Relaxed structures from a DFT study of SiHN(CH3)2 adsorbed on Si-terminated ZrSi2(021) (axes c < a < b)

They can include metastable forms and reference structures, such as a clean host or a free molecule. Learned potentials proposed many of the starting structures, and made any amorphous part.

A slab (C2H7NSi37Zr18), relaxed in rev-vdW-DF2 with the first 30 atoms held:
65
Lattice="9.9472 0 0 -3.7619 9.2084 0 0 0 27.5" pbc="T T F"
Si 2.498 0.55 6
Si 4.559 3.619 6
Si 6.621 6.689 6
Si 7.399 1.712 6.352
Si -0.487 4.781 6.352
Si 1.575 7.851 6.352
Zr 9.669 0.187 7.045
Zr 1.783 3.256 7.045
Zr 3.845 6.326 7.045
Zr 4.782 1.242 7.301
Zr 6.844 4.311 7.301
Zr -1.041 7.381 7.301
Si -0.833 2.787 7.993
Si 1.229 5.856 7.993
Si 3.291 8.926 7.993
Si 2.007 0.879 8.345
Si 4.068 3.949 8.345
Si 6.13 7.018 8.345
Si 5.917 2.707 9.291
Si -1.969 5.777 9.291
Si 0.093 8.846 9.291
Si 8.756 0.8 9.642
Si 0.871 3.869 9.642
Si 2.932 6.939 9.642
Zr 3.141 2.345 10.335
Zr 5.202 5.414 10.335
Zr -2.683 8.484 10.335
Zr 6.14 0.33 10.591
Zr 8.202 3.4 10.591
Zr 0.316 6.469 10.591
Si 0.514 1.885 11.265
Si 2.58 4.946 11.299
Si 4.639 8.039 11.26
Si 5.399 3.047 11.667
Si -2.494 6.141 11.663
Si -0.438 9.199 11.666
Si 7.221 1.83 12.621
Si -0.677 4.911 12.587
Si 1.392 7.973 12.585
Si 2.257 2.911 13.007
Si 4.354 6.042 12.973
Si -3.577 9.081 12.97
Zr 6.614 4.465 13.642
Zr -1.282 7.543 13.649
Zr 4.545 1.362 13.668
Zr -0.369 2.506 13.825
Zr 3.729 8.621 13.85
Zr 1.625 5.585 13.855
Si 1.77 0.966 14.531
Si 3.843 4.207 14.452
Si 5.951 7.173 14.525
Si -0.872 5.031 14.932
Si 1.208 8.098 14.925
Si 7.162 1.954 14.995
H 4.353 1.687 15.718
Si 5.219 3.03 15.882
H 5.048 5.339 17.445
N 5.142 3.238 17.586
H 5.244 1.169 17.977
C 5.268 4.558 18.187
C 5.401 2.128 18.491
H 6.286 4.735 18.583
H 6.438 2.146 18.88
H 4.551 4.663 19.02
H 4.711 2.173 19.351

A slab (C2H7NSi37Zr18), relaxed in rev-vdW-DF2 with the first 30 atoms held:
65
Lattice="9.9472 0 0 -3.7619 9.2084 0 0 0 27.5" pbc="T T F"
Si 2.498 0.55 6
Si 4.559 3.619 6
Si 6.621 6.689 6
Si 7.399 1.712 6.352
Si -0.487 4.781 6.352
Si 1.575 7.851 6.352
Zr 9.669 0.187 7.045
Zr 1.783 3.256 7.045
Zr 3.845 6.326 7.045
Zr 4.782 1.242 7.301
Zr 6.844 4.311 7.301
Zr -1.041 7.381 7.301
Si -0.833 2.787 7.993
Si 1.229 5.856 7.993
Si 3.291 8.926 7.993
Si 2.007 0.879 8.345
Si 4.068 3.949 8.345
Si 6.13 7.018 8.345
Si 5.917 2.707 9.291
Si -1.969 5.777 9.291
Si 0.093 8.846 9.291
Si 8.756 0.8 9.642
Si 0.871 3.869 9.642
Si 2.932 6.939 9.642
Zr 3.141 2.345 10.335
Zr 5.202 5.414 10.335
Zr -2.683 8.484 10.335
Zr 6.14 0.33 10.591
Zr 8.202 3.4 10.591
Zr 0.316 6.469 10.591
Si 0.518 1.876 11.295
Si 2.578 4.968 11.261
Si 4.638 8.023 11.265
Si 5.391 3.07 11.664
Si -2.498 6.13 11.666
Si -0.425 9.187 11.668
Si 7.212 1.842 12.587
Si -0.669 4.902 12.585
Si 1.399 7.971 12.624
Si 2.288 2.969 12.971
Si 4.311 6.012 12.971
Si -3.554 9.055 13.013
Zr 4.553 1.396 13.646
Zr 6.606 4.473 13.649
Zr -1.276 7.497 13.664
Zr 3.758 8.644 13.823
Zr -0.43 2.513 13.853
Zr 1.669 5.549 13.853
Si 1.788 1.144 14.47
Si 3.888 4.098 14.523
Si 5.898 7.106 14.529
Si 7.02 1.96 14.931
Si -0.852 5.026 14.926
Si 1.354 8.083 15.003
H -1.493 7.846 15.713
Si -0.565 9.14 15.886
N 3.167 0.071 17.602
H 5.01 1.096 17.665
H -2.484 8.357 17.796
C 4.099 0.973 18.268
C -1.841 9.071 18.33
H 3.659 1.976 18.434
H 1.356 0.806 18.461
H 4.388 0.557 19.248
H -1.624 8.657 19.33

A slab (C2H7NSi37Zr18), relaxed in rev-vdW-DF2 with the first 30 atoms held:
65
Lattice="9.9472 0 0 -3.7619 9.2084 0 0 0 27.5" pbc="T T F"
Si 2.498 0.55 6
Si 4.559 3.619 6
Si 6.621 6.689 6
Si 7.399 1.712 6.352
Si -0.487 4.781 6.352
Si 1.575 7.851 6.352
Zr 9.669 0.187 7.045
Zr 1.783 3.256 7.045
Zr 3.845 6.326 7.045
Zr 4.782 1.242 7.301
Zr 6.844 4.311 7.301
Zr -1.041 7.381 7.301
Si -0.833 2.787 7.993
Si 1.229 5.856 7.993
Si 3.291 8.926 7.993
Si 2.007 0.879 8.345
Si 4.068 3.949 8.345
Si 6.13 7.018 8.345
Si 5.917 2.707 9.291
Si -1.969 5.777 9.291
Si 0.093 8.846 9.291
Si 8.756 0.8 9.642
Si 0.871 3.869 9.642
Si 2.932 6.939 9.642
Zr 3.141 2.345 10.335
Zr 5.202 5.414 10.335
Zr -2.683 8.484 10.335
Zr 6.14 0.33 10.591
Zr 8.202 3.4 10.591
Zr 0.316 6.469 10.591
Si 0.501 1.882 11.281
Si 2.587 4.942 11.308
Si 4.631 8.025 11.273
Si 5.417 3.036 11.635
Si -2.467 6.138 11.63
Si -0.425 9.173 11.646
Si -0.657 4.897 12.592
Si 1.413 7.938 12.573
Si 7.202 1.854 12.673
Si 2.209 2.889 13.021
Si 4.317 6.038 13.036
Si -3.585 9.081 12.974
Zr 4.524 1.346 13.578
Zr 6.626 4.515 13.581
Zr -1.28 7.542 13.632
Zr 1.651 5.555 13.833
Zr -0.408 2.488 13.867
Zr 3.722 8.63 13.866
Si 3.951 3.986 14.448
Si 1.785 0.963 14.508
Si 5.959 7.176 14.529
Si -0.896 5.044 14.934
Si 1.186 8.076 14.905
Si 6.971 1.883 15.089
Si 6.166 3.87 16.096
N 4.277 3.891 16.396
H 4.037 1.79 16.622
H 4.291 6.013 16.599
C 3.712 2.72 17.108
H 2.611 2.759 17.095
C 3.872 5.133 17.108
H 2.772 5.212 17.113
H 6.668 4.049 17.507
H 4.238 5.104 18.146
H 4.072 2.725 18.15

A slab (C2H7NSi37Zr18), relaxed in rev-vdW-DF2 with the first 30 atoms held:
65
Lattice="9.9472 0 0 -3.7619 9.2084 0 0 0 27.5" pbc="T T F"
Si 2.498 0.55 6
Si 4.559 3.619 6
Si 6.621 6.689 6
Si 7.399 1.712 6.352
Si -0.487 4.781 6.352
Si 1.575 7.851 6.352
Zr 9.669 0.187 7.045
Zr 1.783 3.256 7.045
Zr 3.845 6.326 7.045
Zr 4.782 1.242 7.301
Zr 6.844 4.311 7.301
Zr -1.041 7.381 7.301
Si -0.833 2.787 7.993
Si 1.229 5.856 7.993
Si 3.291 8.926 7.993
Si 2.007 0.879 8.345
Si 4.068 3.949 8.345
Si 6.13 7.018 8.345
Si 5.917 2.707 9.291
Si -1.969 5.777 9.291
Si 0.093 8.846 9.291
Si 8.756 0.8 9.642
Si 0.871 3.869 9.642
Si 2.932 6.939 9.642
Zr 3.141 2.345 10.335
Zr 5.202 5.414 10.335
Zr -2.683 8.484 10.335
Zr 6.14 0.33 10.591
Zr 8.202 3.4 10.591
Zr 0.316 6.469 10.591
Si 0.521 1.881 11.295
Si 2.574 4.95 11.265
Si 4.623 8.012 11.261
Si 5.39 3.064 11.666
Si -2.503 6.126 11.664
Si -0.418 9.197 11.668
Si 7.218 1.835 12.585
Si -0.677 4.904 12.587
Si 1.397 7.969 12.625
Si 2.282 2.934 13.015
Si 4.312 6.013 12.971
Si -3.583 9.036 12.97
Zr 6.605 4.471 13.649
Zr -1.271 7.534 13.643
Zr 4.586 1.416 13.664
Zr 1.666 5.53 13.823
Zr -0.427 2.517 13.853
Zr 3.742 8.634 13.853
Si 1.679 0.979 14.47
Si 3.899 4.13 14.529
Si 5.925 7.129 14.522
Si 7.034 1.957 14.926
Si -0.86 5.038 14.931
Si 1.277 7.968 15.004
H 4.175 1.487 15.712
Si 3.336 0.133 15.885
N 3.187 0.099 17.601
H -0.676 7.201 17.67
H 3.177 2.201 17.787
C 2.814 1.311 18.319
C -0.976 8.074 18.267
H 1.716 1.402 18.435
H -2.072 8.024 18.423
H 3.266 1.302 19.325
H -0.484 8.004 19.252

A slab (C2H7NSi37Zr18), relaxed in rev-vdW-DF2 with the first 30 atoms held:
65
Lattice="9.9472 0 0 -3.7619 9.2084 0 0 0 27.5" pbc="T T F"
Si 2.498 0.55 6
Si 4.559 3.619 6
Si 6.621 6.689 6
Si 7.399 1.712 6.352
Si -0.487 4.781 6.352
Si 1.575 7.851 6.352
Zr 9.669 0.187 7.045
Zr 1.783 3.256 7.045
Zr 3.845 6.326 7.045
Zr 4.782 1.242 7.301
Zr 6.844 4.311 7.301
Zr -1.041 7.381 7.301
Si -0.833 2.787 7.993
Si 1.229 5.856 7.993
Si 3.291 8.926 7.993
Si 2.007 0.879 8.345
Si 4.068 3.949 8.345
Si 6.13 7.018 8.345
Si 5.917 2.707 9.291
Si -1.969 5.777 9.291
Si 0.093 8.846 9.291
Si 8.756 0.8 9.642
Si 0.871 3.869 9.642
Si 2.932 6.939 9.642
Zr 3.141 2.345 10.335
Zr 5.202 5.414 10.335
Zr -2.683 8.484 10.335
Zr 6.14 0.33 10.591
Zr 8.202 3.4 10.591
Zr 0.316 6.469 10.591
Si 0.51 1.9 11.257
Si 2.578 4.954 11.264
Si 4.646 8.013 11.294
Si 3.34 0.006 11.642
Si 5.397 3.072 11.681
Si 7.431 6.108 11.687
Si 7.221 1.825 12.572
Si -0.696 4.916 12.648
Si 1.395 7.984 12.581
Si 2.219 2.93 12.944
Si 4.333 5.972 13.031
Si -3.532 9.114 12.974
Zr 4.538 1.397 13.638
Zr -1.25 7.566 13.589
Zr 6.577 4.406 13.766
Zr 1.683 5.572 13.812
Zr 3.712 8.635 13.841
Zr -0.404 2.491 13.866
Si 1.821 1.029 14.522
Si 3.795 3.994 14.48
Si 5.968 7.267 14.454
Si 7.026 1.899 14.901
Si 1.199 8.095 14.926
Si -0.723 5.074 15.026
Si -2.495 6.335 16.035
N 6.396 4.938 16.484
H 4.563 6.037 16.452
H 8.026 3.685 17.06
C 5.116 5.349 17.105
H 4.49 4.463 17.291
H -2.135 7.039 17.32
C 7.038 3.996 17.426
H 6.407 3.099 17.541
H 5.303 5.856 18.072
H 7.158 4.465 18.421
